Relaxed structures: PtSi on AlSb(110)

The contact is strained to fit the semiconductor's face, in one or more orientations, and the learned potential PET-MAD chose the terminations. DFT then relaxed each cell, with the semiconductor's middle held.

A periodic cell with two interfaces (Al56Pt60Sb52Si50), relaxed in r2SCAN:
218
Lattice="0 6.1803 0 -17.4805 0 0 -1.7737 -3.167 43.6167" pbc="T T T"
Al -17.48 0 1.093
Al -13.11 0 1.093
Al -8.74 0 1.093
Al -4.37 0 1.093
Sb -15.295 1.545 1.093
Sb -10.925 1.545 1.093
Sb -6.555 1.545 1.093
Sb -2.185 1.545 1.093
Al -15.295 3.09 3.278
Al -10.925 3.09 3.278
Al -6.555 3.09 3.278
Al -2.185 3.09 3.278
Sb -17.48 4.635 3.278
Sb -13.11 4.635 3.278
Sb -8.74 4.635 3.278
Sb -4.37 4.635 3.278
Al -17.48 0 5.463
Al -13.11 0 5.463
Al -8.74 0 5.463
Al -4.37 0 5.463
Sb -15.295 1.545 5.463
Sb -10.925 1.545 5.463
Sb -6.555 1.545 5.463
Sb -2.185 1.545 5.463
Al -15.346 3.105 7.619
Al -10.934 3.088 7.588
Al -6.512 3.107 7.622
Sb -13.124 4.585 7.615
Sb -8.737 4.586 7.62
Sb -17.534 4.651 7.719
Sb -4.32 4.654 7.726
Al -2.182 3.011 7.756
Sb -15.287 1.431 9.677
Sb -10.955 1.445 9.663
Sb -6.584 1.42 9.692
Al -13.127 -0.072 9.793
Al -8.781 -0.05 9.783
Al -17.498 -0.02 9.984
Al -4.329 0.01 9.977
Sb -2.169 1.641 10.133
Al -10.974 3.112 11.662
Al -6.768 3.061 11.701
Al -15.073 2.807 11.879
Sb -13.1 4.613 12.007
Sb -8.869 4.644 12.004
Sb -17.13 4.516 12.154
Sb -4.642 4.562 12.159
Al -2.155 3.35 12.502
Sb -3.966 1.533 13.913
Sb -17.777 1.6 14.005
Sb -7.272 1.739 14.032
Sb -11.085 1.793 14.036
Al -14.612 1.716 14.147
Al -12.854 4.859 14.738
Al -9.157 4.853 14.743
Al -16.277 4.841 14.794
Al -2.117 4.836 14.815
Al -5.491 4.861 14.793
Pt -10.989 -0.06 15.82
Pt -9.198 2.544 15.837
Pt -7.344 -0.062 15.88
Pt -14.542 0.041 15.942
Pt -12.853 2.527 15.896
Pt -5.546 2.571 15.943
Pt -3.82 0.054 16.046
Pt -16.206 2.544 16.035
Pt -2.146 2.518 16.003
Pt -17.919 0.054 16.081
Si -11.006 3.87 16.753
Si -7.402 3.869 16.786
Si -17.94 3.94 16.919
Si -3.849 3.949 16.915
Si -14.492 3.962 16.863
Si -9.209 0.769 17.606
Si -12.721 0.782 17.664
Si -5.671 0.783 17.703
Si -16.182 0.792 17.795
Si -2.171 0.821 17.805
Pt -10.941 -0.655 18.599
Pt -7.467 -0.635 18.618
Pt -9.199 3.099 18.641
Pt -14.426 -0.635 18.72
Pt -12.669 3.113 18.7
Pt -5.709 3.118 18.708
Pt -17.936 -0.634 18.797
Pt -3.955 -0.622 18.752
Pt -16.213 3.115 18.802
Pt -2.221 3.146 18.813
Si -10.935 1.695 19.655
Si -7.471 1.719 19.668
Si -17.941 1.734 19.792
Si -14.405 1.741 19.75
Si -3.967 1.745 19.752
Si -9.21 -1.366 20.401
Si -16.145 -1.357 20.535
Si -12.665 -1.363 20.454
Si -5.716 -1.356 20.458
Si -2.18 -1.348 20.556
Pt -7.462 0.049 21.436
Pt -17.882 0.058 21.541
Pt -14.401 0.06 21.518
Pt -10.921 0.054 21.458
Pt -3.954 0.057 21.482
Pt -12.669 2.478 21.54
Pt -9.192 2.471 21.48
Pt -5.707 2.465 21.496
Pt -16.143 2.481 21.572
Pt -2.177 2.459 21.578
Si -14.4 3.891 22.548
Si -10.935 3.893 22.497
Si -7.47 3.883 22.48
Si -3.958 3.863 22.509
Si -17.902 3.87 22.563
Si -16.155 0.793 23.331
Si -12.694 0.801 23.314
Si -9.225 0.8 23.262
Si -5.721 0.779 23.251
Si -2.187 0.77 23.306
Pt -7.483 -0.613 24.238
Pt -3.966 -0.636 24.238
Pt -17.915 -0.629 24.316
Pt -14.437 -0.623 24.331
Pt -10.957 -0.615 24.268
Pt -9.223 3.146 24.289
Pt -5.744 3.145 24.27
Pt -2.193 3.142 24.331
Pt -16.166 3.133 24.378
Pt -12.71 3.139 24.352
Si -7.478 1.727 25.273
Si -3.963 1.73 25.26
Si -17.913 1.726 25.358
Si -14.418 1.715 25.413
Si -10.961 1.721 25.356
Si -5.678 -1.362 26.02
Si -16.157 -1.387 26.15
Si -9.218 -1.36 26.057
Si -2.18 -1.355 26.064
Si -12.689 -1.409 26.154
Pt -7.41 0.018 27.005
Pt -3.918 0.045 27.021
Pt -5.68 2.448 27.013
Pt -17.913 0.014 27.107
Pt -10.957 0.006 27.104
Pt -9.198 2.437 27.088
Pt -2.2 2.456 27.068
Pt -14.423 -0.012 27.165
Pt -16.165 2.435 27.197
Pt -12.682 2.418 27.206
Si -7.443 3.87 28
Si -3.972 3.906 28.022
Si -10.899 3.848 28.146
Si -17.959 3.855 28.109
Si -14.419 3.831 28.203
Si -5.699 0.827 28.87
Si -2.286 0.835 28.892
Si -9.132 0.851 28.934
Si -16.225 0.74 29.024
Si -12.615 0.754 29.048
Pt -5.72 3.128 29.724
Pt -7.423 -0.567 29.775
Pt -4.007 -0.562 29.85
Pt -2.323 3.123 29.781
Pt -18.087 -0.551 29.881
Pt -10.764 -0.586 29.904
Pt -16.304 2.988 29.934
Pt -9.061 3.108 29.868
Pt -14.414 -0.577 29.966
Pt -12.65 2.999 29.982
Al -4.047 1.723 30.934
Al -18.143 1.724 31.015
Al -7.342 1.71 31.005
Al -14.479 1.728 31.058
Al -10.766 1.752 31.054
Al -9.022 -1.396 31.655
Sb -5.834 -1.514 31.801
Sb -16.328 -1.378 31.767
Sb -12.519 -1.335 31.766
Sb -2.168 -1.618 31.94
Al -3.984 -0.059 33.498
Sb -6.369 1.384 33.631
Sb -1.62 1.425 33.634
Sb -14.797 1.495 33.79
Sb -10.511 1.471 33.782
Al -8.489 -0.299 33.899
Al -16.932 -0.074 34.062
Al -12.662 -0.008 34.12
Sb -3.973 -1.566 35.848
Al -6.122 2.966 35.884
Al -1.82 2.987 35.895
Al -14.857 2.997 35.984
Al -10.493 2.979 35.972
Sb -17.064 -1.732 36.07
Sb -12.675 -1.705 36.089
Sb -8.318 -1.719 36.083
Al -17.069 -0.077 38.154
Al -12.699 -0.077 38.154
Al -8.329 -0.077 38.154
Al -3.959 -0.077 38.154
Sb -14.884 1.468 38.154
Sb -10.514 1.468 38.154
Sb -6.144 1.468 38.154
Sb -1.774 1.468 38.154
Sb -17.069 -1.622 40.339
Sb -12.699 -1.622 40.339
Sb -8.329 -1.622 40.339
Sb -3.959 -1.622 40.339
Al -14.884 3.013 40.339
Al -10.514 3.013 40.339
Al -6.144 3.013 40.339
Al -1.774 3.013 40.339
Al -17.069 -0.077 42.524
Al -12.699 -0.077 42.524
Al -8.329 -0.077 42.524
Al -3.959 -0.077 42.524
Sb -14.884 1.468 42.524
Sb -10.514 1.468 42.524
Sb -6.144 1.468 42.524
Sb -1.774 1.468 42.524

A periodic cell with two interfaces (Al39Pt37Sb39Si31), relaxed in r2SCAN:
146
Lattice="0 6.1803 0 -13.1104 0 0 -5.6357 -3.1162 40.8844" pbc="T T T"
Al -13.11 0 1.093
Al -8.74 0 1.093
Al -4.37 0 1.093
Sb -10.925 1.545 1.093
Sb -6.555 1.545 1.093
Sb -2.185 1.545 1.093
Al -10.925 3.09 3.278
Al -6.555 3.09 3.278
Al -2.185 3.09 3.278
Sb -13.11 4.635 3.278
Sb -8.74 4.635 3.278
Sb -4.37 4.635 3.278
Al -13.11 0 5.463
Al -8.74 0 5.463
Al -4.37 0 5.463
Sb -10.925 1.545 5.463
Sb -6.555 1.545 5.463
Sb -2.185 1.545 5.463
Al -6.519 3.089 7.645
Al -10.987 3.164 7.598
Sb -8.742 4.596 7.622
Sb -4.322 4.613 7.593
Al -2.183 3.019 7.746
Sb -13.182 4.671 7.654
Al -8.803 0.121 9.65
Sb -6.485 1.407 9.728
Sb -10.993 1.616 9.746
Al -4.215 -0.049 9.776
Al -13.194 0.066 9.828
Sb -2.179 1.7 10.16
Sb -4.287 4.435 11.819
Al -6.386 2.775 11.976
Sb -13.093 4.558 11.956
Sb -9.454 5.154 11.986
Al -11.049 2.713 12.213
Pt -2.121 3.067 12.896
Pt -11.667 0.277 13.338
Pt -8.536 3.028 13.3
Pt -5.229 0.173 13.367
Al -2.905 0.786 13.488
Si -9.343 0.853 13.82
Si -13.464 1.779 13.956
Si -6.809 1.659 14.213
Pt -14.126 -0.588 14.504
Pt -4.351 2.514 14.733
Pt -7.635 -0.612 14.805
Pt -10.919 2.579 14.777
Si -5.183 4.768 15.069
Si -11.775 4.806 15.163
Si -2.473 3.822 15.309
Si -9.142 3.87 15.675
Pt -3.38 -0.049 16.083
Pt -13.302 3.076 16.07
Pt -6.712 3.116 16.125
Pt -10.024 0.056 16.158
Si -14.115 0.738 16.559
Si -7.545 0.777 16.741
Si -4.833 1.71 16.995
Si -11.491 1.731 17.123
Pt -12.352 -0.654 17.598
Pt -5.748 -0.646 17.612
Pt -2.441 2.437 17.588
Pt -8.981 2.48 17.706
Si -3.291 4.771 18.074
Si -9.913 -1.351 18.182
Si -13.796 3.827 18.564
Si -7.224 3.901 18.575
Pt -14.647 -0.017 19.119
Pt -8.109 0.041 19.133
Pt -11.363 3.127 19.126
Pt -4.759 3.082 19.078
Si -5.662 0.762 19.61
Si -12.241 0.753 19.661
Si -2.965 1.718 20.028
Si -9.59 1.736 20.152
Pt -3.905 -0.633 20.533
Pt -7.153 2.459 20.518
Pt -10.425 -0.623 20.637
Pt -13.679 2.467 20.633
Si -8.004 -1.393 21.14
Si -14.536 -1.331 21.154
Si -5.338 3.798 21.507
Si -11.879 3.86 21.541
Pt -6.2 -0.041 22.04
Pt -12.694 0.017 22.147
Pt -15.991 3.124 22.091
Pt -9.385 3.079 22.224
Si -3.761 0.762 22.559
Si -10.294 0.744 22.723
Si -7.633 1.637 23.118
Si -14.246 1.779 23.242
Pt -15.07 -0.5 23.424
Pt -5.283 2.4 23.492
Pt -11.903 2.479 23.481
Pt -8.452 -0.598 23.58
Si -6.11 -1.508 24.07
Si -12.553 -1.411 24.09
Si -3.46 3.906 24.45
Si -10.056 3.804 24.576
Pt -4.42 -0.156 24.826
Pt -7.713 3.213 24.99
Pt -10.796 -0.176 25.075
Pt -14.22 3.743 25.313
Pt -16.42 2.047 25.836
Al -8.054 -0.415 26.132
Al -15.689 -0.589 26.442
Sb -5.984 1.556 26.384
Sb -9.768 1.919 26.461
Al -12.716 -0.671 26.58
Sb -14.07 1.696 27.012
Sb -7.815 -1.502 28.677
Al -5.621 3.067 28.679
Sb -16.507 -1.59 28.83
Al -9.994 3.138 28.879
Sb -12.212 -1.575 29.033
Al -14.375 3.066 29.245
Al -7.79 -0.019 30.943
Sb -5.635 1.568 30.942
Al -16.604 -0.043 31.02
Sb -9.961 1.54 31.023
Al -12.145 0.021 31.139
Sb -14.393 1.429 31.264
Sb -16.601 -1.565 33.229
Sb -7.8 -1.536 33.184
Al -5.651 3.044 33.205
Al -9.962 3.068 33.232
Sb -12.16 -1.589 33.263
Al -14.393 3.109 33.304
Al -16.561 -0.026 35.422
Al -12.191 -0.026 35.422
Al -7.821 -0.026 35.422
Sb -14.376 1.519 35.422
Sb -10.006 1.519 35.422
Sb -5.636 1.519 35.422
Sb -16.561 -1.571 37.607
Sb -12.191 -1.571 37.607
Sb -7.821 -1.571 37.607
Al -14.376 3.064 37.607
Al -10.006 3.064 37.607
Al -5.636 3.064 37.607
Al -16.561 -0.026 39.792
Al -12.191 -0.026 39.792
Al -7.821 -0.026 39.792
Sb -14.376 1.519 39.792
Sb -10.006 1.519 39.792
Sb -5.636 1.519 39.792

A periodic cell with two interfaces (Al40Pt41Sb38Si32), relaxed in r2SCAN:
151
Lattice="4.3701 6.1803 0 -8.7402 6.1803 0 -0.236 -3.6784 41.3428" pbc="T T T"
Al 0 0 1.093
Sb -2.185 1.545 1.093
Al -4.37 6.18 1.093
Al 0 6.18 1.093
Sb -6.555 7.725 1.093
Sb -2.185 7.725 1.093
Al -2.185 3.09 3.278
Al 2.185 3.09 3.278
Sb -4.37 4.635 3.278
Sb 0 4.635 3.278
Al -2.185 9.27 3.278
Sb -4.37 10.816 3.278
Al 0 0 5.463
Sb -2.185 1.545 5.463
Al -4.37 6.18 5.463
Al 0 6.18 5.463
Sb -6.555 7.725 5.463
Sb -2.185 7.725 5.463
Sb 0.061 4.501 7.524
Al -2.211 9.5 7.453
Al -2.184 3.091 7.65
Sb -4.3 4.771 7.694
Al 2.222 2.953 7.754
Sb -4.448 10.856 7.784
Al 0.243 6.209 9.476
Sb -1.8 7.918 9.523
Sb -1.97 1.497 9.781
Al -4.5 6.226 10.033
Sb -6.783 7.623 10.072
Al -0.157 -0.402 10.363
Sb -4.862 3.71 11.135
Pt -3 7.135 11.684
Sb -0.396 5.444 11.97
Al -4.852 8.643 12.161
Al -2.46 2.276 12.279
Al -6.755 5.304 12.451
Pt 3.886 4.902 12.759
Pt 1.599 1.678 13.016
Pt -2.848 4.721 13.111
Pt -0.61 7.962 13.12
Pt -0.53 3.329 13.645
Pt 1.595 6.348 13.656
Pt -4.886 6.444 13.775
Pt -2.828 9.428 13.834
Si -0.505 0.905 13.889
Si 1.904 3.917 13.984
Si -2.539 6.986 14.237
Si -4.748 3.875 14.283
Si -4.376 10.426 15.209
Si -2.072 4.124 15.3
Si 0.113 7.24 15.299
Si -6.513 7.285 15.258
Pt -1.591 1.759 15.954
Pt 0.581 4.849 15.964
Pt -5.977 4.889 16.04
Pt -3.813 7.941 16.088
Pt 0.411 -0.008 16.599
Pt -3.968 3.051 16.641
Pt 2.597 3.095 16.566
Pt -1.789 6.135 16.581
Si 0.219 2.714 17.203
Si 2.404 5.804 17.207
Si -4.181 5.839 17.275
Si -2.002 8.942 17.261
Si -2.399 2.296 18.275
Si -6.836 5.395 18.304
Si -0.227 5.379 18.255
Si -4.641 8.48 18.307
Pt 1.481 1.587 18.929
Pt 3.655 4.65 18.942
Pt -2.882 4.66 18.935
Pt -0.715 7.734 18.926
Pt -2.691 0.295 19.556
Pt -7.076 3.383 19.597
Pt -0.507 3.398 19.577
Pt -4.898 6.462 19.596
Si -0.325 0.653 20.212
Si -4.689 3.727 20.201
Si 1.857 3.742 20.243
Si -2.514 6.827 20.242
Si -4.227 1.084 21.251
Si -8.631 4.162 21.287
Si -2.036 4.205 21.275
Si -6.414 7.282 21.283
Pt -1.562 1.857 21.908
Pt -5.941 4.93 21.871
Pt -3.764 7.997 21.92
Pt 0.642 4.938 21.952
Pt 0.404 0.037 22.508
Pt -3.954 3.113 22.472
Pt -1.733 6.219 22.541
Pt 2.591 3.087 22.554
Si -6.341 2.745 23.218
Si -1.903 -0.326 23.27
Si 0.237 2.714 23.265
Si -4.203 5.92 23.268
Si -6.934 5.239 24.183
Si -2.511 2.383 24.286
Si -0.266 5.43 24.315
Si -4.889 8.458 24.523
Pt -4.917 1.657 24.807
Pt -2.846 4.738 24.822
Pt -0.599 -1.481 24.942
Pt 1.532 1.763 25.022
Pt -2.633 0.284 25.485
Pt -7.168 3.14 25.457
Pt -0.575 3.413 25.484
Pt -5.177 6.193 25.516
Al -4.734 3.77 26.074
Al 1.795 3.993 26.339
Sb -0.431 1.068 26.917
Al -7.161 5.308 26.908
Al -1.969 5.216 27.071
Sb -3.631 7.456 27.32
Sb -4.407 0.88 27.356
Sb 1.938 3.899 29.114
Al -0.272 2.41 29.346
Al -4.673 2.667 29.382
Sb -2.401 4.033 29.413
Sb -6.854 4.235 29.402
Al -4.554 8.71 29.468
Al -2.456 -0.666 31.346
Sb -0.282 0.893 31.525
Sb -4.596 0.973 31.47
Al -2.407 5.616 31.55
Al -6.774 5.659 31.612
Sb -4.574 7.152 31.604
Sb 1.919 4.059 33.632
Al -4.588 2.487 33.691
Al -0.255 2.485 33.687
Sb -6.771 4.038 33.722
Sb -2.416 4.047 33.708
Al -4.613 8.721 33.735
Al -2.421 -0.588 35.88
Sb -4.606 0.957 35.88
Sb -0.236 0.957 35.88
Al -6.791 5.592 35.88
Al -2.421 5.592 35.88
Sb -4.606 7.137 35.88
Al -4.606 2.502 38.065
Al -0.236 2.502 38.065
Sb -6.791 4.047 38.065
Sb -2.421 4.047 38.065
Sb 1.949 4.047 38.065
Al -4.606 8.682 38.065
Al -2.421 -0.588 40.25
Sb -4.606 0.957 40.25
Sb -0.236 0.957 40.25
Al -6.791 5.592 40.25
Al -2.421 5.592 40.25
Sb -4.606 7.137 40.25
